Relaxed structures: Pm-3m TlCl(100) on Cmcm Ta3N5(110)

4 cells of TlCl(100) on 1 of Ta3N5(110), with [011] along [1-10]; the film is strained by +2.0% and −4.3% in the plane and +1.5% along its normal. The learned potential PET-MAD placed the film on the substrate, for up to three pairs of terminations. DFT then relaxed up to 6 Å on each side of the interface, with the rest of the substrate held and the rest of the film rigid, and the same atoms of each slab alone.

The interface (20 Cl, 70 N, 42 Ta and 20 Tl atoms), relaxed in r2SCAN+rVV10:
152
Lattice="5.4743 0 0 0 10.272 0 0 0 60.48" pbc="T T F"
N 0.017 5.902 7.801
N 0.022 9.509 7.804
N 0.725 2.568 8.105
Ta 0.86 7.705 8.338
Ta 1.366 0.642 8.523
Ta 1.364 4.5 8.522
N 2.422 6.398 8.645
N 2.427 9.009 8.64
N 3.302 1.212 9.005
N 3.303 3.927 9
Ta 4.069 5.758 9.281
Ta 4.071 9.65 9.282
Ta 4.644 2.568 9.557
N 5.16 7.705 9.829
N 0.367 0.751 10.091
N 0.366 4.384 10.09
N 3.914 5.898 11.396
N 3.913 9.512 11.395
N 4.569 2.568 11.651
Ta 4.955 7.702 11.855
Ta 0.092 0.607 12.083
Ta 0.092 4.526 12.083
N 0.919 6.36 12.436
N 0.922 9.046 12.436
N 1.83 1.224 12.703
N 1.83 3.912 12.703
Ta 2.659 5.753 13.017
Ta 2.659 9.655 13.017
Ta 3.265 2.568 13.246
N 3.649 7.704 13.391
N 4.333 0.757 13.65
N 4.333 4.379 13.65
N 2.53 5.893 15.039
N 2.53 9.515 15.039
N 3.214 2.568 15.297
Ta 3.597 7.704 15.443
Ta 4.203 0.617 15.672
Ta 4.203 4.519 15.672
N 5.033 6.36 15.986
N 5.033 9.048 15.986
N 0.459 1.224 16.326
N 0.459 3.912 16.326
Ta 1.289 5.753 16.64
Ta 1.289 9.655 16.64
Ta 1.895 2.568 16.869
N 2.278 7.704 17.015
N 2.962 0.757 17.273
N 2.962 4.379 17.273
N 1.159 5.893 18.662
N 1.159 9.515 18.662
N 1.843 2.568 18.921
Ta 2.226 7.704 19.066
Ta 2.832 0.617 19.295
Ta 2.832 4.519 19.295
N 3.662 6.36 19.609
N 3.662 9.048 19.609
N 4.563 1.224 19.95
N 4.563 3.912 19.95
Ta 5.392 5.753 20.264
Ta 5.392 9.655 20.264
Ta 0.524 2.568 20.493
N 0.907 7.704 20.638
N 1.591 0.757 20.897
N 1.591 4.379 20.897
N 5.263 5.893 22.286
N 5.263 9.515 22.286
N 0.472 2.568 22.544
Ta 0.856 7.704 22.689
Ta 1.462 0.617 22.919
Ta 1.462 4.519 22.919
N 2.291 6.36 23.232
N 2.291 9.048 23.232
N 3.192 1.224 23.573
N 3.192 3.912 23.573
Ta 4.021 5.753 23.887
Ta 4.021 9.655 23.887
Ta 4.627 2.568 24.116
N 5.011 7.704 24.261
N 0.221 0.757 24.52
N 0.221 4.379 24.52
N 3.892 5.893 25.909
N 3.892 9.515 25.909
N 4.576 2.568 26.168
Ta 4.959 7.704 26.313
Ta 0.091 0.617 26.542
Ta 0.091 4.519 26.542
N 0.922 6.358 26.824
N 0.924 9.05 26.822
N 1.823 1.228 27.177
N 1.823 3.905 27.172
Ta 2.649 5.73 27.46
Ta 2.65 9.677 27.461
Ta 3.274 2.567 27.771
N 3.659 7.699 27.909
N 4.322 0.764 28.17
N 4.319 4.374 28.169
N 2.412 5.868 29.458
N 2.412 9.524 29.457
N 3.105 2.568 29.812
Ta 3.618 7.698 29.968
Ta 4.18 0.622 30.25
Ta 4.173 4.497 30.243
N 4.965 9.056 30.51
N 4.941 6.332 30.565
N 0.389 3.876 30.875
N 0.358 1.232 30.981
Ta 1.406 5.781 31.022
Ta 1.413 9.602 31.025
Ta 1.865 2.58 31.396
N 2.11 7.692 31.443
N 2.803 0.677 31.743
N 2.799 4.455 31.764
Cl 1.552 2.547 33.844
Tl 4.075 5.756 33.846
Tl 4.304 0.886 33.913
Cl 1.591 5.995 35.52
Cl 4.28 8.603 35.667
Cl 4.298 3.405 35.806
Tl 1.573 3.501 37.235
Tl 1.572 8.445 37.241
Tl 4.328 6.004 37.586
Tl 4.332 0.84 37.784
Cl 1.596 5.999 39.344
Cl 1.595 0.842 39.386
Cl 4.325 3.426 39.515
Cl 4.322 8.554 39.499
Tl 4.328 0.852 41.364
Tl 1.591 3.42 41.364
Tl 4.328 5.988 41.364
Tl 1.591 8.556 41.364
Cl 1.591 0.852 43.29
Cl 4.328 3.42 43.29
Cl 1.591 5.988 43.29
Cl 4.328 8.556 43.29
Tl 4.328 0.852 45.217
Tl 1.591 3.42 45.217
Tl 4.328 5.988 45.217
Tl 1.591 8.556 45.217
Cl 1.591 0.852 47.143
Cl 4.328 3.42 47.143
Cl 1.591 5.988 47.143
Cl 4.328 8.556 47.143
Tl 1.578 3.417 48.846
Tl 1.578 8.553 48.846
Tl 4.319 0.847 49.39
Tl 4.319 5.983 49.39
Cl 1.592 0.853 51.026
Cl 1.592 5.989 51.026
Cl 4.317 3.417 51.175
Cl 4.317 8.553 51.175
Tl 1.585 3.414 52.614
Tl 1.585 8.55 52.614

The strained slab of Pm-3m TlCl(100) alone (20 Cl and 20 Tl atoms), relaxed in r2SCAN+rVV10:
40
Lattice="5.4743 0 0 0 10.272 0 0 0 32" pbc="T T F"
Tl 4.32 0.835 6.715
Tl 4.32 5.972 6.714
Cl 1.583 0.837 8.106
Cl 1.582 5.973 8.106
Cl 4.32 3.404 8.278
Cl 4.319 8.541 8.278
Tl 1.582 3.404 9.884
Tl 1.582 8.54 9.884
Tl 4.32 0.836 10.448
Tl 4.319 5.972 10.448
Cl 1.586 0.836 12.119
Cl 1.586 5.973 12.119
Cl 4.324 3.405 12.184
Cl 4.324 8.54 12.184
Tl 4.325 0.836 14.089
Tl 1.587 3.404 14.089
Tl 4.325 5.972 14.089
Tl 1.587 8.54 14.089
Cl 1.587 0.836 16.015
Cl 4.325 3.404 16.015
Cl 1.587 5.972 16.015
Cl 4.325 8.54 16.015
Tl 4.325 0.836 17.942
Tl 1.587 3.404 17.942
Tl 4.325 5.972 17.942
Tl 1.587 8.54 17.942
Cl 1.587 0.836 19.868
Cl 4.325 3.404 19.868
Cl 1.587 5.972 19.868
Cl 4.325 8.54 19.868
Tl 1.575 3.401 21.57
Tl 1.575 8.537 21.57
Tl 4.315 0.832 22.115
Tl 4.315 5.968 22.115
Cl 1.588 0.837 23.751
Cl 1.588 5.973 23.751
Cl 4.314 3.402 23.9
Cl 4.314 8.538 23.9
Tl 1.581 3.398 25.339
Tl 1.581 8.534 25.339
